Relaxed structures from a DFT study of these cases:
- (cyclopentadienyl)tris(dimethylamido)hafnium adsorbed on a full inhibitor layer of butylamine (bound by BuNH2 → C4H10N* + ½ H2; 6.1 per nm²) on bare Cu(111)
- the reaction HfCp(NMe2)3 → Hf(C5H5)(NMe2)2* + NMe2* (HfCp(NMe2)3 = (cyclopentadienyl)tris(dimethylamido)hafnium) at a full inhibitor layer of butylamine (bound by BuNH2 → C4H10N* + ½ H2; 6.1 per nm²) on bare Cu(111)
- the reaction [C4H10N]* + HfCp(NMe2)3 → NMe2* + [C4H10N]Hf(C5H5)(NMe2)2 (HfCp(NMe2)3 = (cyclopentadienyl)tris(dimethylamido)hafnium) at a full inhibitor layer of butylamine (bound by BuNH2 → C4H10N* + ½ H2; 6.1 per nm²) on bare Cu(111)
- the reaction HfCp(NMe2)3 → C11H22HfN3* + H* (by C-H scission; HfCp(NMe2)3 = (cyclopentadienyl)tris(dimethylamido)hafnium) at a full inhibitor layer of butylamine (bound by BuNH2 → C4H10N* + ½ H2; 6.1 per nm²) on bare Cu(111)
- (cyclopentadienyl)tris(dimethylamido)hafnium adsorbed on a full inhibitor layer of butylamine (bound by BuNH2 → C4H10N* + ½ H2; 6.1 per nm²), less one molecule per cell, on bare Cu(111)
- the reaction HfCp(NMe2)3 → C11H22HfN3* + H* (by C-H scission; HfCp(NMe2)3 = (cyclopentadienyl)tris(dimethylamido)hafnium) at a full inhibitor layer of butylamine (bound by BuNH2 → C4H10N* + ½ H2; 6.1 per nm²), less one molecule per cell, on bare Cu(111)
- the reaction [C4H10N]* + HfCp(NMe2)3 → NMe2* + [C4H10N]Hf(C5H5)(NMe2)2 (HfCp(NMe2)3 = (cyclopentadienyl)tris(dimethylamido)hafnium) at a full inhibitor layer of butylamine (bound by BuNH2 → C4H10N* + ½ H2; 6.1 per nm²), less one molecule per cell, on bare Cu(111)
- the reaction HfCp(NMe2)3 → Hf(C5H5)(NMe2)2* + NMe2* (HfCp(NMe2)3 = (cyclopentadienyl)tris(dimethylamido)hafnium) at a full inhibitor layer of butylamine (bound by BuNH2 → C4H10N* + ½ H2; 6.1 per nm²), less one molecule per cell, on bare Cu(111)

They can include metastable forms and reference structures, such as a clean host or a free molecule. Learned potentials proposed many of the starting structures, and made any amorphous part.

A slab (C47Cu108H113HfN12), relaxed in r2SCAN+rVV10 with the first 54 atoms held:
281
Lattice="13.0813 0 0 -6.5407 11.3288 0 0 0 35" pbc="T T F"
Cu 2.907 0 6
Cu 7.267 0 6
Cu 11.628 0 6
Cu 0.727 1.259 6
Cu 5.087 1.259 6
Cu 9.448 1.259 6
Cu -1.454 2.518 6
Cu 2.907 2.518 6
Cu 7.267 2.518 6
Cu 0.727 3.776 6
Cu 5.087 3.776 6
Cu 9.448 3.776 6
Cu -1.454 5.035 6
Cu 2.907 5.035 6
Cu 7.267 5.035 6
Cu -3.634 6.294 6
Cu 0.727 6.294 6
Cu 5.087 6.294 6
Cu -1.454 7.553 6
Cu 2.907 7.553 6
Cu 7.267 7.553 6
Cu -3.634 8.811 6
Cu 0.727 8.811 6
Cu 5.087 8.811 6
Cu -5.814 10.07 6
Cu -1.453 10.07 6
Cu 2.907 10.07 6
Cu 1.454 0 8.055
Cu 5.814 0 8.055
Cu 10.174 0 8.055
Cu -0.727 1.259 8.055
Cu 3.634 1.259 8.055
Cu 7.994 1.259 8.055
Cu 1.454 2.518 8.055
Cu 5.814 2.518 8.055
Cu 10.174 2.518 8.055
Cu -0.727 3.776 8.055
Cu 3.634 3.776 8.055
Cu 7.994 3.776 8.055
Cu -2.907 5.035 8.055
Cu 1.454 5.035 8.055
Cu 5.814 5.035 8.055
Cu -0.727 6.294 8.055
Cu 3.634 6.294 8.055
Cu 7.994 6.294 8.055
Cu -2.907 7.553 8.055
Cu 1.454 7.553 8.055
Cu 5.814 7.553 8.055
Cu -5.087 8.811 8.055
Cu -0.727 8.811 8.055
Cu 3.634 8.811 8.055
Cu -2.907 10.07 8.055
Cu 1.454 10.07 8.055
Cu 5.814 10.07 8.055
Cu 4.332 0.02 10.121
Cu 8.691 0.02 10.121
Cu 13.053 0.02 10.12
Cu 2.167 1.236 10.076
Cu 6.527 1.235 10.076
Cu 10.887 1.236 10.075
Cu 0.032 2.503 10.121
Cu 4.392 2.502 10.121
Cu 8.752 2.502 10.12
Cu 2.151 3.796 10.12
Cu 6.512 3.796 10.12
Cu 10.872 3.797 10.121
Cu -0.014 5.012 10.076
Cu 4.347 5.012 10.075
Cu 8.707 5.011 10.075
Cu -2.149 6.279 10.12
Cu 2.212 6.279 10.12
Cu 6.572 6.279 10.121
Cu -0.028 7.573 10.121
Cu 4.332 7.572 10.12
Cu 8.692 7.572 10.12
Cu -2.194 8.788 10.075
Cu 2.166 8.788 10.076
Cu 6.527 8.788 10.075
Cu -4.329 10.056 10.12
Cu 0.032 10.055 10.121
Cu 4.391 10.056 10.119
Cu 2.899 2.506 11.995
Cu 7.259 2.503 11.995
Cu 11.62 2.506 11.995
Cu 0.72 6.282 11.995
Cu 5.08 6.282 11.995
Cu 9.439 6.279 11.994
Cu -1.462 10.056 11.995
Cu 2.899 10.058 11.995
Cu 7.261 10.058 11.995
Cu 2.921 0.014 12.24
Cu 7.28 0.013 12.242
Cu 11.644 0.015 12.233
Cu 0.732 1.281 12.239
Cu 5.091 1.279 12.239
Cu 9.45 1.277 12.239
Cu 0.742 3.792 12.239
Cu 5.101 3.79 12.239
Cu 9.461 3.788 12.239
Cu -1.45 5.055 12.241
Cu 2.911 5.056 12.237
Cu 7.271 5.055 12.238
Cu -1.437 7.566 12.237
Cu 2.924 7.568 12.237
Cu 7.282 7.566 12.24
Cu -3.631 8.83 12.235
Cu 0.732 8.831 12.243
Cu 5.092 8.833 12.235
N 1.789 0.584 13.782
N 6.139 0.57 13.782
N 10.511 0.575 13.775
N 8.32 4.343 13.778
N -0.39 4.358 13.782
N 3.966 4.357 13.779
N -2.578 8.122 13.773
N 1.795 8.133 13.782
N 6.148 8.139 13.778
H -0.851 3.546 14.178
H 7.846 3.538 14.17
H 3.498 3.551 14.179
H -3.042 7.31 14.165
H 1.335 7.32 14.177
H 5.677 7.334 14.177
H -5.221 11.107 14.18
H -0.875 11.091 14.173
H 3.513 11.092 14.175
H 3.361 1.528 14.846
H 7.701 1.525 14.849
H 12.088 1.511 14.84
H 1.829 2.418 14.846
H 10.563 2.413 14.828
H 5.535 5.312 14.836
H 9.886 5.293 14.846
H -0.353 6.191 14.846
H 3.998 6.194 14.836
H 7.712 9.101 14.836
H -2.555 9.955 14.839
H 1.847 9.967 14.842
H 6.168 9.972 14.845
C 2.267 1.408 14.904
C 6.609 1.388 14.911
C 10.993 1.4 14.894
H 6.156 2.392 14.868
C 0.085 5.181 14.906
C 4.441 5.187 14.897
C 8.794 5.162 14.906
H 1.179 5.301 14.852
H 8.346 6.168 14.86
C -2.117 8.945 14.903
C 2.272 8.953 14.908
C 6.62 8.968 14.899
H -1.022 9.066 14.862
H 3.368 9.058 14.864
C 6.262 0.738 16.242
C 1.903 0.78 16.24
C 10.617 0.784 16.231
C 8.44 4.517 16.238
C -0.285 4.551 16.239
C 4.084 4.563 16.236
H -3.595 8.17 16.238
C -2.506 8.313 16.229
C 1.879 8.33 16.238
C 6.269 8.33 16.234
H 5.175 0.586 16.283
H 0.812 0.653 16.279
H 9.525 0.67 16.268
H 0.141 3.539 16.274
H 8.88 3.511 16.265
H 4.516 3.553 16.277
H -1.375 4.422 16.271
H 2.995 4.429 16.28
H 7.351 4.372 16.276
H -2.068 7.306 16.276
H 2.289 7.312 16.28
H 6.716 7.327 16.267
H 0.786 8.217 16.257
H 5.181 8.179 16.271
H -4.214 11.096 16.274
H 0.168 11.063 16.265
H 4.489 11.095 16.276
C 11.086 1.576 17.443
H -0.906 1.687 17.408
H 3.455 1.689 17.42
H 7.793 1.701 17.406
H 1.953 2.581 17.416
H 10.682 2.594 17.392
H -3.104 5.448 17.419
C 4.551 5.364 17.443
H 1.257 5.472 17.421
H 5.636 5.505 17.387
H -0.257 6.344 17.428
H 8.46 6.313 17.419
H 4.119 6.37 17.401
H -5.288 9.294 17.407
H -2.519 10.113 17.405
H 1.93 10.128 17.419
H 6.254 10.12 17.429
C 6.713 1.524 17.465
C 2.367 1.566 17.459
H 6.249 2.518 17.451
C 0.171 5.336 17.461
C 8.891 5.306 17.458
C -2.091 9.105 17.46
C 2.325 9.107 17.47
C 6.712 9.124 17.455
H -1.003 9.245 17.456
H 3.416 9.209 17.467
H 0.885 0.798 18.849
C 6.382 0.819 18.774
H 9.587 0.831 18.82
C 1.971 0.906 18.773
C 10.675 0.928 18.758
H 0.222 3.656 18.838
H 4.618 3.706 18.845
H 7.425 4.511 18.849
C 8.51 4.636 18.772
C -0.211 4.659 18.772
C 4.189 4.709 18.769
H 6.844 7.452 18.835
H -3.606 8.298 18.787
H 0.785 8.32 18.781
H 5.28 8.263 18.842
C -2.522 8.434 18.757
C 1.874 8.442 18.765
C 6.359 8.43 18.764
H 0.326 11.168 18.819
H 5.305 0.654 18.875
H 8.958 3.641 18.851
H -1.297 4.553 18.86
H 3.105 4.61 18.881
H -2.068 7.443 18.857
H 2.314 7.445 18.864
H -4.137 11.234 18.859
H 4.555 11.251 18.852
H 6.716 1.397 19.639
H 2.31 1.49 19.633
H 11.008 1.511 19.62
H 0.141 5.228 19.635
H 8.841 5.223 19.631
H 4.559 5.296 19.613
H -2.234 9.018 19.634
H 2.156 9.019 19.649
H 6.668 9.021 19.63
H 4.145 9.471 20.667
H -0.263 7.292 20.881
H 0.01 9.96 20.865
H 2.491 11.27 20.922
H 1.919 6.463 21.061
H 3.28 5.491 21.614
C -0.441 7.953 21.717
C 4.089 9.275 21.749
C -0.31 9.36 21.704
C 2.282 5.858 21.895
H 4.256 8.209 21.912
H 1.629 4.974 21.985
C 2.563 11.082 22.005
H 4.919 9.828 22.215
N 2.81 9.685 22.297
H 9.92 0.387 22.386
H 8.178 0.1 22.469
C -0.866 7.562 23.01
C -0.648 9.841 22.988
N 2.339 6.629 23.119
H -1.05 6.549 23.336
Hf 1.5 8.479 23.291
H -0.643 10.873 23.306
C -0.991 8.729 23.796
H 3.969 5.543 23.908
C 2.949 5.854 24.181
H 2.381 4.935 24.393
H -1.296 8.772 24.831
H 3.35 10.408 24.913
H 3.01 6.441 25.097
N 1.913 8.919 25.236
C 2.817 9.933 25.737
H 0.557 7.472 25.947
C 1.204 8.272 26.319
H 2.283 10.714 26.3
H 3.562 9.499 26.42
H 0.577 8.977 26.887
H 1.904 7.813 27.034

A slab (C47Cu108H113HfN12), relaxed in r2SCAN+rVV10 with the first 54 atoms held:
281
Lattice="13.0813 0 0 -6.5407 11.3288 0 0 0 35" pbc="T T F"
Cu 2.907 0 6
Cu 7.267 0 6
Cu 11.628 0 6
Cu 0.727 1.259 6
Cu 5.087 1.259 6
Cu 9.448 1.259 6
Cu -1.454 2.518 6
Cu 2.907 2.518 6
Cu 7.267 2.518 6
Cu 0.727 3.776 6
Cu 5.087 3.776 6
Cu 9.448 3.776 6
Cu -1.454 5.035 6
Cu 2.907 5.035 6
Cu 7.267 5.035 6
Cu -3.634 6.294 6
Cu 0.727 6.294 6
Cu 5.087 6.294 6
Cu -1.454 7.553 6
Cu 2.907 7.553 6
Cu 7.267 7.553 6
Cu -3.634 8.811 6
Cu 0.727 8.811 6
Cu 5.087 8.811 6
Cu -5.814 10.07 6
Cu -1.453 10.07 6
Cu 2.907 10.07 6
Cu 1.454 0 8.055
Cu 5.814 0 8.055
Cu 10.174 0 8.055
Cu -0.727 1.259 8.055
Cu 3.634 1.259 8.055
Cu 7.994 1.259 8.055
Cu 1.454 2.518 8.055
Cu 5.814 2.518 8.055
Cu 10.174 2.518 8.055
Cu -0.727 3.776 8.055
Cu 3.634 3.776 8.055
Cu 7.994 3.776 8.055
Cu -2.907 5.035 8.055
Cu 1.454 5.035 8.055
Cu 5.814 5.035 8.055
Cu -0.727 6.294 8.055
Cu 3.634 6.294 8.055
Cu 7.994 6.294 8.055
Cu -2.907 7.553 8.055
Cu 1.454 7.553 8.055
Cu 5.814 7.553 8.055
Cu -5.087 8.811 8.055
Cu -0.727 8.811 8.055
Cu 3.634 8.811 8.055
Cu -2.907 10.07 8.055
Cu 1.454 10.07 8.055
Cu 5.814 10.07 8.055
Cu 4.333 0.021 10.12
Cu 8.694 0.022 10.12
Cu 13.055 0.022 10.117
Cu 2.169 1.238 10.075
Cu 6.528 1.236 10.075
Cu 10.889 1.239 10.074
Cu 0.033 2.506 10.119
Cu 4.394 2.505 10.122
Cu 8.753 2.505 10.12
Cu 2.154 3.799 10.119
Cu 6.512 3.798 10.121
Cu 10.873 3.8 10.122
Cu -0.012 5.015 10.076
Cu 4.349 5.014 10.076
Cu 8.707 5.013 10.075
Cu -2.148 6.281 10.121
Cu 2.213 6.283 10.121
Cu 6.573 6.281 10.121
Cu -0.028 7.575 10.122
Cu 4.333 7.575 10.121
Cu 8.693 7.574 10.12
Cu -2.193 8.789 10.074
Cu 2.167 8.79 10.077
Cu 6.528 8.79 10.075
Cu -4.327 10.058 10.12
Cu 0.033 10.056 10.12
Cu 4.393 10.057 10.118
Cu 2.903 2.509 11.995
Cu 7.259 2.504 11.994
Cu 11.622 2.51 11.994
Cu 0.72 6.287 11.997
Cu 5.082 6.284 11.996
Cu 9.439 6.28 11.993
Cu -1.461 10.055 11.993
Cu 2.901 10.061 11.995
Cu 7.263 10.06 11.993
Cu 2.922 0.017 12.24
Cu 7.284 0.012 12.233
Cu 11.647 0.016 12.228
Cu 0.733 1.284 12.232
Cu 5.092 1.278 12.24
Cu 9.454 1.281 12.237
Cu 0.749 3.798 12.233
Cu 5.101 3.79 12.244
Cu 9.464 3.791 12.24
Cu -1.446 5.056 12.244
Cu 2.916 5.066 12.235
Cu 7.271 5.054 12.238
Cu -1.439 7.567 12.239
Cu 2.925 7.576 12.242
Cu 7.281 7.566 12.241
Cu -3.631 8.832 12.235
Cu 0.732 8.828 12.246
Cu 5.094 8.836 12.237
N 1.786 0.591 13.778
N 6.142 0.554 13.775
N 10.523 0.586 13.771
N 8.318 4.339 13.778
N -0.371 4.37 13.781
N 3.967 4.373 13.781
N -2.586 8.116 13.775
N 1.797 8.14 13.79
N 6.147 8.138 13.781
H 7.852 3.526 14.167
H -0.82 3.553 14.179
H 3.476 3.578 14.176
H -3.057 7.306 14.162
H 1.357 7.32 14.192
H 5.671 7.339 14.184
H -5.223 11.114 14.177
H -0.862 11.068 14.163
H 3.522 11.108 14.178
H 12.114 1.527 14.808
H 3.346 1.555 14.841
H 1.805 2.43 14.835
H 6.203 2.379 14.847
H 10.586 2.425 14.823
H 5.531 5.349 14.822
H -0.297 6.211 14.824
H 7.724 9.083 14.837
H 1.846 9.994 14.812
H 6.197 9.981 14.827
C 2.253 1.425 14.897
C 6.623 1.362 14.906
C 11.02 1.413 14.881
H 7.719 1.465 14.861
C 0.112 5.192 14.903
C 4.444 5.193 14.908
C 8.778 5.159 14.91
H 1.211 5.28 14.867
H 9.869 5.304 14.853
H 3.971 6.188 14.886
H 8.318 6.16 14.865
C -2.125 8.934 14.908
C 2.264 8.979 14.906
C 6.629 8.969 14.896
H -1.033 9.069 14.857
H 3.362 9.079 14.874
H -2.576 9.939 14.859
C 6.232 0.734 16.234
C 1.89 0.797 16.233
C 10.668 0.793 16.222
H 4.599 3.521 16.228
H -1.395 4.499 16.25
C 4.137 4.518 16.235
C 8.428 4.505 16.238
C -0.3 4.584 16.234
H -3.575 8.115 16.249
C -2.489 8.282 16.232
C 6.26 8.36 16.239
H 0.802 0.649 16.262
H 5.138 0.638 16.268
H 9.578 0.674 16.273
H 8.891 3.509 16.27
H 0.084 3.556 16.278
H 3.054 4.348 16.297
H 7.343 4.336 16.265
H -2.029 7.285 16.268
H 6.672 7.343 16.286
H 2.266 7.378 16.331
H 5.168 8.247 16.285
H 0.762 8.283 16.263
C 1.855 8.394 16.25
H 0.087 11.039 16.265
H -4.208 11.121 16.277
H 4.545 11.106 16.258
H 7.806 1.6 17.419
C 11.148 1.585 17.43
H -0.845 1.701 17.384
H 3.41 1.764 17.408
H 6.33 2.53 17.408
H 1.875 2.597 17.409
H 10.738 2.6 17.385
H -3.155 5.493 17.421
H 5.675 5.48 17.395
H 8.373 6.291 17.435
H -0.203 6.381 17.416
H -5.249 9.249 17.409
C 6.74 9.16 17.442
H -1 9.252 17.445
H 3.39 9.318 17.441
H -2.543 10.071 17.425
H 1.908 10.238 17.358
H 6.357 10.184 17.374
C 6.714 1.506 17.454
C 2.327 1.6 17.45
C 0.164 5.35 17.465
C 4.6 5.279 17.47
C 8.848 5.303 17.464
H 1.259 5.423 17.462
H 4.114 6.263 17.501
C -2.082 9.077 17.464
C 2.299 9.218 17.453
C 10.754 0.932 18.747
H 5.209 0.757 18.829
H 9.668 0.816 18.81
C 1.963 0.927 18.768
C 6.297 0.861 18.769
H 4.805 3.543 18.757
H 8.986 3.627 18.838
C 4.309 4.518 18.757
H -1.393 4.618 18.791
C 8.501 4.606 18.773
C -0.303 4.698 18.761
H -3.547 8.203 18.808
C -2.469 8.382 18.763
H 5.219 8.496 18.834
C 6.31 8.545 18.767
H 0.763 8.556 18.842
C 1.855 8.621 18.782
H -4.114 11.268 18.848
H 4.65 11.262 18.843
H 0.881 0.786 18.853
H 0.101 3.687 18.862
H 3.236 4.335 18.87
H 7.423 4.441 18.857
H -1.975 7.409 18.85
H 6.688 7.524 18.873
H 2.245 7.607 18.908
H 0.19 11.189 18.87
H 2.291 1.52 19.624
H 6.626 1.454 19.625
H 11.077 1.524 19.606
H 4.647 5.066 19.638
H 8.817 5.194 19.637
H 0.015 5.27 19.635
H -2.195 8.973 19.639
H 6.67 9.127 19.619
H 2.2 9.216 19.632
H 4.067 7.306 20.425
H 2.16 5.776 20.485
H 8.94 0.563 20.883
H -0.415 7.263 21.133
H -0.494 9.928 21.082
C 4 7.397 21.519
C 2.186 5.876 21.581
H 7.405 0.205 21.676
H 4.364 8.393 21.783
H 4.505 10.936 21.85
C 8.468 0.348 21.852
H 4.697 6.661 21.95
H 2.859 5.086 21.951
H 1.188 5.665 21.965
N 2.643 7.184 21.986
C -0.446 7.907 21.999
C -0.486 9.316 21.972
H 8.59 1.253 22.47
N 2.522 10.525 22.495
C 3.922 10.807 22.775
Hf 1.762 8.693 23.044
C -0.493 9.782 23.31
H 10.567 0.409 23.354
C -0.418 7.496 23.352
H 4.377 10.005 23.358
H -0.507 10.816 23.623
H -0.369 6.478 23.711
C -0.453 8.657 24.165
H 3.525 6.524 24.519
N 2.749 8.444 24.812
H -0.442 8.676 25.244
C 3.437 7.273 25.307
H 2.141 10.355 25.445
H 4.45 7.523 25.659
C 2.646 9.465 25.834
H 2.91 6.813 26.159
H 3.639 9.782 26.187
H 2.085 9.117 26.716

A slab (C43Cu108H103HfN11), relaxed in r2SCAN+rVV10 with the first 54 atoms held:
266
Lattice="13.0813 0 0 -6.5407 11.3288 0 0 0 35" pbc="T T F"
Cu 2.907 0 6
Cu 7.267 0 6
Cu 11.628 0 6
Cu 0.727 1.259 6
Cu 5.087 1.259 6
Cu 9.448 1.259 6
Cu -1.454 2.518 6
Cu 2.907 2.518 6
Cu 7.267 2.518 6
Cu 0.727 3.776 6
Cu 5.087 3.776 6
Cu 9.448 3.776 6
Cu -1.454 5.035 6
Cu 2.907 5.035 6
Cu 7.267 5.035 6
Cu -3.634 6.294 6
Cu 0.727 6.294 6
Cu 5.087 6.294 6
Cu -1.454 7.553 6
Cu 2.907 7.553 6
Cu 7.267 7.553 6
Cu -3.634 8.811 6
Cu 0.727 8.811 6
Cu 5.087 8.811 6
Cu -5.814 10.07 6
Cu -1.453 10.07 6
Cu 2.907 10.07 6
Cu 1.454 0 8.055
Cu 5.814 0 8.055
Cu 10.174 0 8.055
Cu -0.727 1.259 8.055
Cu 3.634 1.259 8.055
Cu 7.994 1.259 8.055
Cu 1.454 2.518 8.055
Cu 5.814 2.518 8.055
Cu 10.174 2.518 8.055
Cu -0.727 3.776 8.055
Cu 3.634 3.776 8.055
Cu 7.994 3.776 8.055
Cu -2.907 5.035 8.055
Cu 1.454 5.035 8.055
Cu 5.814 5.035 8.055
Cu -0.727 6.294 8.055
Cu 3.634 6.294 8.055
Cu 7.994 6.294 8.055
Cu -2.907 7.553 8.055
Cu 1.454 7.553 8.055
Cu 5.814 7.553 8.055
Cu -5.087 8.811 8.055
Cu -0.727 8.811 8.055
Cu 3.634 8.811 8.055
Cu -2.907 10.07 8.055
Cu 1.454 10.07 8.055
Cu 5.814 10.07 8.055
Cu 4.328 0.02 10.124
Cu 8.698 0.01 10.141
Cu 13.047 0.022 10.124
Cu 2.165 1.237 10.077
Cu 6.532 1.233 10.082
Cu 10.888 1.237 10.081
Cu 0.03 2.51 10.121
Cu 4.394 2.502 10.122
Cu 8.756 2.499 10.123
Cu 2.155 3.791 10.12
Cu 6.516 3.791 10.121
Cu 10.88 3.799 10.122
Cu -0.005 5.027 10.099
Cu 4.348 5.009 10.078
Cu 8.709 5.011 10.077
Cu -2.155 6.28 10.12
Cu 2.198 6.263 10.112
Cu 6.574 6.275 10.123
Cu -0.036 7.552 10.112
Cu 4.359 7.564 10.081
Cu 8.691 7.574 10.122
Cu -2.196 8.787 10.079
Cu 2.174 8.801 10.054
Cu 6.523 8.792 10.081
Cu -4.335 10.057 10.123
Cu 0.009 10.075 10.082
Cu 4.379 10.056 10.14
Cu 2.901 2.512 11.997
Cu 7.263 2.49 11.998
Cu 11.622 2.508 12.002
Cu 5.079 6.286 11.995
Cu 9.444 6.285 11.996
Cu -1.457 10.059 11.997
Cu 7.247 10.055 11.999
Cu 0.764 6.358 12.077
Cu 2.905 7.565 12.108
Cu 0.738 8.816 12.108
Cu 2.864 9.997 12.063
Cu 2.915 0.019 12.24
Cu 11.629 0.004 12.241
Cu 0.724 1.287 12.236
Cu 5.092 1.274 12.242
Cu 9.45 1.262 12.24
Cu 0.751 3.811 12.229
Cu 5.106 3.791 12.242
Cu 9.472 3.788 12.235
Cu 7.277 5.05 12.235
Cu -1.436 5.072 12.232
Cu 2.915 5.075 12.249
Cu -1.422 7.578 12.248
Cu 7.277 7.564 12.238
Cu -3.63 8.836 12.242
Cu 5.067 8.815 12.256
Cu 0.737 11.313 12.262
N 10.47 0.513 13.783
N 1.785 0.596 13.776
N 6.133 0.583 13.788
N 8.33 4.345 13.77
N -0.358 4.412 13.765
N 3.979 4.358 13.781
N -2.578 8.13 13.777
N 6.159 8.131 13.781
H 7.873 3.531 14.167
H -0.817 3.607 14.18
H 3.508 3.554 14.182
H -3.043 7.319 14.17
H 5.672 7.343 14.193
H 3.454 11.033 14.179
H -5.225 11.121 14.179
H -0.854 11.096 14.191
H 12.037 1.491 14.818
H 3.347 1.573 14.822
H 10.491 2.35 14.843
H 1.795 2.43 14.84
H 6.196 2.424 14.834
H 1.231 5.363 14.808
H 5.516 5.359 14.839
H 3.954 6.198 14.836
H 8.389 6.186 14.815
H -0.275 6.273 14.784
H -0.982 9.032 14.846
H 7.734 9.102 14.809
H 6.191 9.974 14.829
C 10.947 1.347 14.898
C 2.256 1.431 14.893
C 6.619 1.409 14.905
H 7.715 1.511 14.854
C 4.427 5.205 14.899
C 8.805 5.169 14.894
C 0.137 5.257 14.869
H 9.902 5.266 14.856
C -2.077 8.931 14.908
C 6.642 8.971 14.887
H -2.499 9.948 14.865
C 1.921 0.793 16.232
C 6.235 0.799 16.244
H -1.342 4.539 16.235
C -0.249 4.649 16.206
C 4.084 4.574 16.239
C 8.399 4.563 16.228
H -2.056 7.265 16.248
C -2.448 8.291 16.235
C 6.312 8.349 16.235
H 0.838 0.613 16.268
H 9.542 0.571 16.322
H 5.143 0.678 16.268
C 10.627 0.733 16.253
H 8.78 3.534 16.272
H 0.157 3.629 16.252
H 4.581 3.597 16.303
H 3.005 4.368 16.259
H 7.304 4.484 16.258
H 6.729 7.332 16.254
H -3.541 8.198 16.279
H 5.223 8.237 16.316
H -4.145 11.132 16.275
H 0.117 11.115 16.303
H 4.55 11.067 16.311
H -0.91 1.764 17.34
H -5.165 9.297 17.301
C 2.338 1.61 17.446
C 11.092 1.589 17.424
H 3.417 1.8 17.406
H 1.862 2.596 17.402
H 6.297 2.627 17.378
H 10.624 2.578 17.356
C 8.889 5.339 17.442
H -3.1 5.416 17.406
C 0.211 5.428 17.428
C 4.458 5.421 17.447
H 1.303 5.533 17.404
H 5.527 5.659 17.412
H -0.188 6.449 17.392
H 3.935 6.384 17.386
H 8.52 6.369 17.388
H -0.855 9.088 17.445
C 6.841 9.132 17.427
H -2.298 10.079 17.422
H 6.389 10.13 17.44
C 6.681 1.604 17.457
H 7.773 1.695 17.451
C -1.95 9.04 17.464
C -0.219 4.747 18.722
H 0.906 0.769 18.846
C 1.985 0.93 18.763
H 5.132 0.927 18.818
C 6.224 0.981 18.769
C 10.778 0.965 18.776
H 0.225 3.751 18.81
H 3.065 4.495 18.832
H -1.305 4.622 18.754
H 7.373 4.644 18.832
C 4.13 4.739 18.768
C 8.463 4.708 18.76
H 7.037 7.439 18.773
H -3.503 8.358 18.821
C -2.411 8.4 18.767
C 6.592 8.438 18.757
H -4.072 11.28 18.842
H 11.289 0.005 18.893
H 9.705 0.78 18.879
H 8.856 3.691 18.855
H 4.681 3.799 18.874
H -2.038 7.375 18.853
H 0.068 11.293 18.878
H 5.524 8.319 18.963
H 3.439 9.305 19.226
H 2.188 6.936 19.282
H 2.301 1.528 19.621
H 6.566 1.561 19.63
H 11.092 1.61 19.6
H 0.073 5.32 19.601
H 8.82 5.286 19.615
H 4.378 5.372 19.624
H -2.048 8.957 19.633
H 7.028 9.005 19.582
C 1.875 7.828 19.804
C 2.535 9.078 19.769
C 0.732 7.958 20.636
C 1.816 9.972 20.596
H 2.067 11.004 20.791
H 1.851 5.341 20.878
H 0.023 7.179 20.873
C 0.695 9.282 21.122
H 5.834 10.193 21.07
H 6.564 7.855 21.539
H 3.007 4.326 21.741
H -0.042 9.696 21.792
H 4.338 10.774 21.816
C 2.222 5.087 21.868
C 5.187 10.098 21.955
Hf 2.764 8.261 22.175
N 4.743 8.736 22.167
H 1.403 4.611 22.43
C 5.863 7.844 22.385
H 5.516 6.818 22.518
N 2.726 6.255 22.552
H 5.76 10.472 22.817
H 6.434 8.131 23.282
H 4.061 5.154 23.776
C 3.237 5.879 23.863
H 0.32 8.097 23.85
N 2.193 9.051 23.973
H 3.614 6.75 24.405
H 2.455 5.413 24.482
C 0.866 8.796 24.492
H 3.948 10.078 24.476
H 0.264 9.716 24.573
C 2.94 9.916 24.858
H 2.458 10.899 24.979
H 0.908 8.348 25.496
H 3.026 9.48 25.866
